Relaxed structures: amorphous N40Si40C20 at 2.528 g/cm³

A learned potential made each cell by melting and quenching, and DFT then relaxed it at 0 K.

A cell of the glass, at a fixed density (20 C, 40 N and 40 Si atoms), relaxed in r2SCAN+rVV10:
100
Lattice="10.8115 0 0 0 10.8115 0 0 0 10.8115" pbc="T T T"
Si 4.263 0.338 0.055
N 1.195 2.325 0.081
C 3.081 9.827 0.101
N 9.319 9.655 0.166
Si 4.708 4.914 0.382
N 5.192 8.042 0.421
N 2.49 6.878 0.47
N 10.547 6.956 0.48
N 9.623 4.204 0.598
Si 1.431 10.244 0.568
Si 3.524 8.282 0.829
N 3.947 3.499 1.106
Si 0.181 3.171 1.169
N 5.777 5.679 1.523
Si 1.069 6.53 1.498
N 6.924 9.727 1.586
N 4.606 0.873 1.713
Si 8.648 9.973 1.687
Si 5.438 7.362 1.972
C 0.735 4.755 2.187
C 8.597 0.94 2.349
N 1.043 10.418 2.271
Si 6.044 0.199 2.447
Si 3.94 2.327 2.367
Si 9.589 4.687 2.353
N 8.505 5.964 2.542
N 3.909 7.802 2.545
C 7.362 1.482 2.64
N 9.502 8.772 2.684
N 2.212 2.363 2.846
Si 6.847 5.563 2.877
N 1.283 7.488 2.912
Si 9.933 2.031 2.961
Si 0.384 8.983 3.109
Si 2.075 4.102 3.253
N 9.055 3.466 3.449
C 6.657 7.41 3.437
Si 8.594 7.491 3.381
Si 1.525 0.847 3.452
Si 2.868 7.06 3.715
N 4.503 2.493 3.998
Si 7.436 2.928 3.96
N 6.395 4.354 3.953
C 3.293 5.168 4.005
N 0.008 1.227 4.221
N 5.675 10.694 4.153
N 2.776 0.118 4.441
Si 4.317 0.891 4.703
Si 4.754 4.126 4.665
C 6.231 7.744 4.7
N 0.501 9.437 4.761
Si 7.2 0.355 4.93
N 8.536 10.26 4.957
C 9.057 7.035 5.068
N 2.909 7.992 5.169
Si 10.146 10.673 5.218
Si 2.128 9.54 5.307
C 7.078 2.026 5.485
N 6.005 7.991 5.823
C 8.966 6.455 6.14
N 4.373 1.168 6.407
N 5.088 4.013 6.511
Si 5.777 2.339 6.634
Si 2.734 7.497 6.84
N 10.528 0.073 6.873
N 1.39 6.597 7.108
C 2.382 9.545 7.209
Si 3.922 10.575 7.274
C 8.789 3.831 7.468
N 4.229 6.828 7.482
Si 5.467 8.073 7.538
C 9.186 2.69 7.609
Si 8.54 5.598 7.691
N 5.37 9.824 7.72
Si 5.23 5.31 7.768
Si 9.696 1.038 8.043
C 6.871 6.162 8.108
Si 0.664 10.026 8.072
N 6.116 1.825 8.285
Si 0.57 6.01 8.326
N 8.29 0.057 8.56
Si 6.542 0.123 8.675
C 6.709 7.434 8.672
N 9.742 5.986 8.826
N 10.508 8.803 8.901
C 0.339 0.748 9.186
Si 5.108 2.675 9.29
Si 8.857 9.385 9.326
N 5.14 4.351 9.439
C 7.436 8.349 9.489
N 0.999 5.067 9.658
N 3.796 1.808 9.908
C 2.302 4.776 10.126
N 5.806 10.727 10.211
C 0.942 0.974 10.371
Si 10.226 5.475 10.408
Si 2.737 3.043 10.635
Si 10.71 8.619 10.682
C 3.065 5.726 10.758
Si 6.386 9.175 10.795

A cell of the glass, at a fixed density (20 C, 40 N and 40 Si atoms), relaxed in r2SCAN+rVV10:
100
Lattice="10.8115 0 0 0 10.8115 0 0 0 10.8115" pbc="T T T"
Si 5.619 8.191 0.061
N 1.851 9.263 0.141
N 3.062 1.269 0.275
Si 8.53 10.078 0.339
Si 7.399 2.232 0.497
N 6.01 3.334 0.511
Si 4.105 6.381 0.527
N 4.814 9.739 0.468
Si 3.186 10.292 0.652
N 7.322 0.549 0.789
C 7.275 8.722 0.845
Si 10.294 6.314 0.92
N 10.038 10.332 0.953
Si 1.733 4.205 1.31
Si 0.512 9.357 1.297
Si 6.217 10.179 1.431
N 8.645 6.02 1.546
N 10.772 7.733 1.585
C 2.781 5.758 1.744
N 0.073 4.803 1.921
Si 3.363 1.633 1.984
Si 7.886 7.579 2.098
N 7.885 3.085 2.15
Si 5.955 3.379 2.279
N 3.031 10.787 2.329
N 2.322 2.993 2.442
Si 9.001 4.563 2.397
N 5.019 1.936 2.653
C 2.376 6.268 2.952
N 6.486 7.307 3.106
N 1.062 9.247 3.098
N 5.949 10.226 3.136
Si 10.614 8.098 3.271
C 8.928 8.613 3.354
Si 0.765 5.54 3.504
N 5.93 4.363 3.65
Si 2.509 9.892 3.724
Si 5.697 0.9 3.948
C 9.691 1.56 3.872
Si 8.302 2.643 3.921
N 10.35 6.576 4.027
C 0.059 1.318 4.104
N 8.92 4.322 4.108
Si 6.441 8.809 4.065
Si 2.087 3.107 4.228
Si 6.271 6.009 4.161
C 8.207 9.188 4.312
Si 3.277 7.031 4.442
N 3.663 8.747 4.418
C 1.352 1.435 4.563
N 6.993 1.862 4.738
N 1.16 4.439 4.756
N 4.649 6.047 4.78
C 2.327 0.521 4.874
N 3.599 3.043 5.05
Si 4.78 4.299 5.133
Si 9.221 5.783 5.173
N 7.542 6.148 5.492
C 5.099 0.422 5.7
Si 3.597 1.435 5.84
N 2.226 6.767 5.807
C 6.212 8.615 5.928
Si 4.477 9.342 5.997
Si 8.084 9.356 6.106
Si 1.236 5.374 6.292
Si 6.705 1.177 6.376
N 10.376 5.965 6.502
Si 6.549 6.982 6.746
N 8.058 0.134 6.827
C 5.199 4.427 6.941
N 9.17 8.449 7.126
Si 2.851 7.668 7.194
C 5.309 5.723 7.333
N 2.986 1.62 7.45
Si 10.512 7.388 7.514
N 6.514 2.165 7.823
N 1.703 4.736 7.764
N 1.322 7.982 8.062
Si 8.866 0.302 8.355
C 3.493 2.309 8.41
Si 5.176 3.217 8.361
N 6.996 7.511 8.436
N 10.668 0.763 8.466
C 9.099 3.514 8.848
Si 4.374 6.463 8.764
Si 8.564 8.196 8.776
C 0.851 1.231 8.885
Si 7.802 2.227 8.997
N 10.123 4.065 8.979
N 9.866 7.073 9.103
Si 0.917 4.835 9.208
C 5.795 7.625 9.162
N 8.595 9.813 9.409
Si 1.65 7.804 9.832
Si 2.339 2.233 9.877
C 0.144 6.501 9.995
N 3.114 6.97 9.994
C 5.451 3.933 10.127
C 4.788 5.117 10.131
N 1.618 3.722 10.462

A cell of the glass, at a fixed density (20 C, 40 N and 40 Si atoms), relaxed in r2SCAN+rVV10:
100
Lattice="10.8115 0 0 0 10.8115 0 0 0 10.8115" pbc="T T T"
N 6.439 7.741 0.005
Si 8.158 7.689 0.023
N 3.909 8.799 0.084
C 1.165 3.202 0.153
Si 8.876 3.27 0.532
C 5.415 3.175 0.644
C 8.289 5.948 0.589
N 0.056 0.569 0.859
Si 2.829 7.699 0.86
C 7.993 10.742 0.927
Si 6.29 6.311 0.955
C 6.67 0.336 1.11
Si 0.482 2.156 1.537
N 9.014 8.149 1.534
Si 1.356 10.304 1.601
N 1.639 8.599 1.781
N 9.814 3.045 1.907
Si 9.516 6.481 1.883
C 5.948 10.422 2.189
Si 5.162 3.592 2.339
Si 8.336 9.582 2.33
C 0.521 6.122 2.368
N 3.693 4.559 2.547
Si 3.889 6.3 2.573
N 5.625 6.657 2.57
N 6.64 9.275 2.694
C 4.835 0.115 2.786
N 1.704 2.374 2.821
N 0.675 4.838 2.981
Si 2.183 4.003 3.249
Si 1.289 7.594 3.205
N 3.85 0.588 3.298
Si 9.794 4.092 3.344
N 9.005 5.63 3.305
N 1.145 10.667 3.37
N 6.169 3.177 3.548
Si 6.368 7.885 3.661
Si 2.239 1.055 3.842
C 8.946 10.223 3.864
C 2.901 6.985 3.994
Si 7.334 2.42 4.419
Si 10.606 10.154 4.42
N 8.969 3.096 4.55
Si 9.371 6.727 4.641
C 0.136 8.209 4.589
N 7.786 7.459 4.662
N 2.473 4.136 4.952
N 5.505 8.256 5.141
Si 3.898 7.761 5.358
N 7.193 1.167 5.459
N 2.23 1.486 5.501
Si 2.623 5.74 5.461
Si 8.285 10.687 5.518
Si 1.805 3.089 6.122
Si 6.975 7.885 6.13
C 10 0.522 6.152
Si 9.529 2.553 6.155
N 4.045 6.239 6.229
Si 1.056 8.021 6.219
N 0.141 3.617 6.339
N 2.72 8.681 6.316
Si 10.546 5.368 6.371
N 1.229 6.256 6.394
N 7.781 9.323 6.756
Si 2.945 1.002 7.04
N 6.744 6.421 7.222
N 4.35 10.8 7.324
N 8.368 3.347 7.355
N -0.001 8.656 7.473
C 3.029 2.844 7.559
Si 4.985 6.28 7.642
N 9.576 5.931 7.746
Si 10.593 10.517 7.726
Si 7.953 5.184 7.846
Si 3.532 9.228 7.762
C 1.609 0.077 8.108
C 3.772 3.769 8.142
Si 10.029 7.455 8.437
N 4.552 7.872 8.382
Si 7.946 9.521 8.492
Si 5.372 0.361 8.685
C 4.533 4.736 8.666
Si 7.741 2.727 8.868
N 9.308 10.603 8.95
C 2.304 10.075 8.985
N 6.379 1.69 9.102
N 6.332 9.773 9.111
N 8.676 8.091 9.26
C 7.353 4.482 9.502
C 0.678 7.116 9.672
Si 5.324 8.536 9.847
N 4.366 0.612 10.145
N 8.938 2.149 10.107
N 1.441 3.981 10.146
Si 5.554 4.545 10.271
N 1.624 7.132 10.351
Si 9.324 0.516 10.576
C 8.258 4.749 10.651
Si 3.1 10.347 10.655
Si 5.707 1.548 10.807

A cell of the glass, at a fixed density (20 C, 40 N and 40 Si atoms), relaxed in r2SCAN+rVV10:
100
Lattice="10.8115 0 0 0 10.8115 0 0 0 10.8115" pbc="T T T"
N 4.534 4.353 0.06
N 5.92 9.229 0.124
N 0.625 0.859 0.156
Si 4.052 2.624 0.156
Si 10.246 2.123 0.266
C 3.261 10.521 0.42
N 4.077 7.13 0.604
C 5.348 1.446 0.67
Si 5.792 7.598 0.706
C 8.586 1.3 0.801
Si 2.066 0.905 1.12
Si 4.998 10.526 1.062
N 2.645 2.522 1.222
Si 3.856 5.491 1.191
Si 0.932 6.297 1.248
Si 9.502 6.481 1.291
N 10.66 3.27 1.617
C 8.676 0.398 1.711
N 2.176 5.16 1.654
Si 1.575 3.532 2.084
N 8.397 5.377 2.116
N 6.528 7.568 2.391
C 10.526 7.59 2.389
C 4.99 5.299 2.6
N 1.864 0.279 2.661
Si 9.759 4.364 2.742
N 5.155 9.946 2.695
Si 6.798 5.857 2.803
C 10.615 8.958 2.856
Si 9.332 10.245 3.109
Si 6.398 9.05 3.547
Si 1.269 9.729 3.574
C 4.528 4.896 3.815
Si 0.12 6.344 3.758
C 1.51 3.025 3.966
N 2.702 8.791 4.013
N 7.989 9.598 4.049
Si 2.013 1.223 4.091
Si 4.086 9.975 4.093
N 9.304 3.763 4.363
C 3.148 5.111 4.436
N 6.871 5.241 4.446
N 3.631 0.874 4.55
Si 2.252 7.062 4.556
C 10.129 0.507 4.652
C 5.685 4.426 4.708
N 0.768 0.119 4.848
C 2.123 4.198 4.774
Si 10.435 2.52 4.923
N 5.387 9.299 5.068
N 9.844 6.389 5.183
Si 8.51 5.203 5.254
C 5.604 3.329 5.558
Si 8.733 10.076 5.594
Si 4.337 1.878 5.84
N 1.552 7.217 6.117
Si 1.705 3.774 6.534
Si 10.599 7.394 6.452
N 0.218 2.777 6.614
N 9.658 8.87 6.591
Si 5.646 10.122 6.596
N 7.349 10.617 6.603
N 3.068 2.683 6.858
C 7.918 5.1 6.951
Si 6.598 3.7 7.059
C 4.589 0.639 7.156
N 7.75 2.59 7.721
Si 1.951 6.554 7.654
N 2.36 4.876 7.762
Si 7.803 0.907 7.869
N 9.487 0.46 7.964
Si 10.736 1.706 8.033
Si 3.111 1.305 8.07
N 0.247 6.837 8.097
N 5.442 8.955 8.074
Si 3.719 3.805 8.211
C 4.412 8.234 8.196
Si 9.47 9.524 8.214
N 5.394 4.321 8.256
C 8.221 5.355 8.281
N 1.408 0.785 8.356
C 3.352 7.538 8.462
N 8.024 8.639 8.912
Si 8.449 3.539 9.036
N 7.036 0.444 9.344
N 3.474 2.497 9.318
N 10.739 9.24 9.331
N 9.999 2.751 9.414
Si 8.031 6.896 9.41
Si 6.668 9.577 9.434
Si 0.03 7.535 9.654
Si 1.056 10.499 9.709
Si 5.978 4.677 9.936
N 7.206 3.404 10.254
N 6.571 6.407 10.327
Si 2.95 7.876 10.311
C 2.593 9.674 10.4
N 9.396 6.939 10.452
N 1.412 7.122 10.606
Si 6.904 1.694 10.687

A cell of the glass, at a fixed density (20 C, 40 N and 40 Si atoms), relaxed in r2SCAN+rVV10:
100
Lattice="10.8115 0 0 0 10.8115 0 0 0 10.8115" pbc="T T T"
N 7.38 0.183 0.031
Si 2.451 9.74 0.031
Si 5.001 4.158 0.105
N 8.969 4.632 0.122
N 0.71 9.951 0.333
N 3.157 0.567 0.414
N 1.018 4.801 0.537
N 3.373 8.301 0.533
N 5.812 2.656 0.716
Si 10.224 8.769 0.738
Si 0.937 3.083 0.794
N 10.79 7.138 0.935
C 3.902 5.385 1.127
C 9.699 1.246 1.253
N 6.047 7.485 1.311
C 10.14 2.524 1.518
Si 8.177 0.15 1.635
Si 4.301 7.272 1.635
Si 9.004 3.953 1.746
Si 3.099 1.468 1.928
N 2.307 2.985 1.924
Si 0.407 5.783 1.905
Si 7.71 7.839 1.915
N 8.794 9.325 1.931
Si 6.177 2.367 2.499
Si 2.989 4.686 2.61
N 9.695 5.288 2.601
N 7.72 3.381 2.677
N 6.997 0.715 2.788
N 4.411 1.734 2.903
C 2.046 0.217 2.97
N 1.553 5.491 3.169
N 7.812 7.244 3.688
N 1.699 10.228 3.75
Si 3.845 7.256 3.919
N 3.982 5.441 3.973
Si 9.027 6.005 4.006
C 5.925 3.157 4.269
Si 6.922 0.393 4.493
Si 7.695 3.329 4.454
Si 4.578 1.994 4.619
N 2.184 7.621 4.584
C 5.002 8.404 4.663
Si 1.366 6.099 4.87
Si 6.771 8.104 4.939
Si 4.855 4.379 4.973
N 5.252 0.512 5.116
N 8.319 4.822 5.145
N 10.462 6.131 5.091
Si 1.742 9.125 5.154
N 7.463 9.699 5.24
C 7.985 1.692 5.429
N 3.578 3.142 5.487
Si 4.568 9.849 5.646
C 0.08 9.214 5.963
Si 9.745 4.946 6.179
N 2.821 9.944 6.151
N 2.039 5.47 6.446
N 9.889 9.425 6.544
N 10.604 3.525 6.614
N 5.119 4.945 6.614
N 6.723 7.399 6.624
C 8.337 1.202 6.67
Si 8.22 10.16 6.71
Si 3.286 4.228 6.796
Si 6.634 5.711 7.044
C 4.971 9.925 7.513
C 10.575 2.693 7.593
Si 3.037 10.261 7.843
C 9.424 5.606 7.86
Si 6.16 8.475 7.952
C 8.027 5.32 8.185
Si 1.53 5.569 8.203
N 7.509 9.586 8.162
C 5.279 0.18 8.286
Si 8.992 1.874 8.327
N 2.588 1.001 8.41
Si 1.408 2.297 8.509
C 2.543 3.811 8.458
C 10.487 5.897 8.728
N 2.752 9.215 9.147
N 9.596 0.439 9.194
C 5.276 1.098 9.183
N 5.379 7.654 9.294
N 7.749 2.637 9.377
N 2.643 6.331 9.392
Si 8.323 10.083 9.619
Si 7.759 4.361 9.715
Si 3.588 7.774 9.674
Si 3.555 1.568 9.813
C 3.401 3.516 9.823
N 0.878 2.054 10.179
C 9.021 8.57 10.226
Si 6.641 1.661 10.316
N 6.282 5.114 10.319
Si 9.752 6.193 10.487
Si 6.476 6.87 10.507
Si 10.694 0.655 10.581
Si 2.62 5.08 10.638
C 8.277 7.362 10.664

A cell of the glass, at a fixed density (20 C, 40 N and 40 Si atoms), relaxed in r2SCAN+rVV10:
100
Lattice="10.8115 0 0 0 10.8115 0 0 0 10.8115" pbc="T T T"
C 7.744 5.243 0.246
N 8.223 7.766 0.167
Si 7.232 0.133 0.41
Si 6.101 8.071 0.411
C 5.704 1.275 0.507
N 9.928 3.417 0.725
Si 0.386 4.64 0.65
N 8.782 0.903 0.767
N 1.945 9.685 0.831
C 0.866 7.205 0.894
Si 2.967 3.04 1.021
N 2.256 6.989 1.092
Si 3.182 8.519 1.074
N 0.409 1.035 1.189
C 4.353 4.321 1.156
C 10.676 6.311 1.169
Si 8.876 6.485 1.191
N 6.557 9.596 1.319
C 4.694 0.85 1.383
C 3.335 1.372 1.496
N 1.768 4.194 1.572
N 5.677 6.966 1.725
Si 1.858 0.389 1.76
Si 9.854 1.951 1.754
Si 2.964 5.479 1.801
Si 6.689 5.478 1.781
C 5.455 4.176 2.187
Si 5.378 10.269 2.467
N 8.13 6.094 2.719
N 3.847 8.861 2.682
Si 4.783 7.266 3.172
N 3.464 6.099 3.396
N 1.62 0.015 3.524
N 9.968 1.919 3.495
Si 5.492 4.268 3.935
N 1.409 8.14 3.891
Si 2.61 9.461 3.933
N 5.602 10.417 4.105
Si 0.315 0.862 4.442
Si 8.444 5.612 4.361
C 0.737 7.303 4.355
C 7.149 4.357 4.644
N 10.073 4.835 4.621
N 5.515 7.567 4.695
Si 9.861 3.09 4.878
Si 3.118 5.648 5.089
Si 5.211 9.282 5.238
N 0.58 2.312 5.44
N 4.404 4.401 5.364
Si 0.561 5.702 5.404
N 3.366 9.223 5.437
C 10.382 10.245 5.473
N 8.208 6.868 5.697
C 7.258 3.651 5.885
Si 6.509 7.141 6.113
C 9.993 9.234 6.084
C 8.488 3.042 6.213
Si 3.177 7.88 6.536
Si 5.624 4.242 6.727
Si 9.389 7.557 6.825
N 10.774 6.44 6.907
Si 1.276 2.679 6.973
C 5.86 8.763 6.99
N 5.885 5.886 7.213
N 2.699 1.859 7.462
N 1.449 4.355 7.493
N 5.996 0.879 7.83
C 4.483 8.227 7.786
Si 4.329 1.46 7.922
Si 9.067 3.077 7.947
C 1.878 8.178 8.002
N 5.161 3.208 8.135
C 10.754 2.162 8.182
Si 0.06 5.28 8.292
Si 6.354 10.051 8.375
N 8.793 7.724 8.466
Si 5.009 6.587 8.586
C 9.213 4.789 8.772
Si 6.445 2.21 8.888
Si 2.354 4.562 9.035
N 3.573 0.3 9.118
N 1.495 8.345 9.1
C 0.322 1.372 9.225
Si 2.259 1.429 9.18
N 3.891 5.34 9.174
N 8.027 2.574 9.265
Si 4.385 9.567 9.291
Si 7.875 6.451 9.574
N 7.641 10.177 9.582
N 6.224 7.11 9.678
N 0.955 5.139 9.812
Si 8.769 8.882 9.76
N 2.826 3.061 9.934
Si 4.582 3.791 10.054
Si 8.681 3.887 10.341
N 10.24 9.636 10.288
N 5.547 2.303 10.356
Si 10.24 0.524 10.648
N 4.391 8.652 10.747
Si 0.79 8.802 10.765
